Relaxed structures from a DFT study of a free-standing 0.56 nm thick (111) film of PtAl (P213); 8 atomic layers, unlike faces with the top one Pt-terminated and cut 0.87 Å above the next Al layer

They can include metastable forms, forms that only their symmetry keeps from distorting, and reference structures, such as a clean host or a free molecule. Many lattices were held, and may come from another functional.

A film (8 Al and 8 Pt atoms), relaxed in PBEsol:
16
Lattice="6.8977 0 0 3.4488 5.9736 0 0 0 20.4" pbc="T T F"
Al 3.449 1.991 7.746
Pt 1.703 0.271 8.446
Pt 5.811 1.339 8.446
Pt 2.832 4.363 8.446
Al 7.963 2.649 9.117
Al 5.21 3.726 9.117
Al 7.52 5.572 9.117
Al 0 0 10.254
Pt 3.449 1.991 10.324
Pt 6.185 2.461 11.183
Pt 8.571 4.126 11.183
Pt 5.937 5.36 11.183
Al 4.596 0.513 12.028
Al 1.595 1.737 12.028
Al 4.156 3.724 12.028
Pt 0 0 12.618

A film (8 Al and 8 Pt atoms), relaxed in r2SCAN:
16
Lattice="6.8977 0 0 3.4488 5.9736 0 0 0 20.4" pbc="T T F"
Al 3.449 1.991 7.783
Pt 1.705 0.264 8.418
Pt 5.816 1.344 8.418
Pt 2.825 4.365 8.418
Al 7.97 2.648 9.114
Al 5.206 3.721 9.114
Al 7.517 5.578 9.114
Al 0 0 10.235
Pt 3.449 1.991 10.375
Pt 6.189 2.459 11.193
Pt 8.571 4.131 11.193
Pt 5.933 5.357 11.193
Al 4.601 0.505 12.027
Al 1.585 1.736 12.027
Al 4.16 3.732 12.027
Pt 0 0 12.613
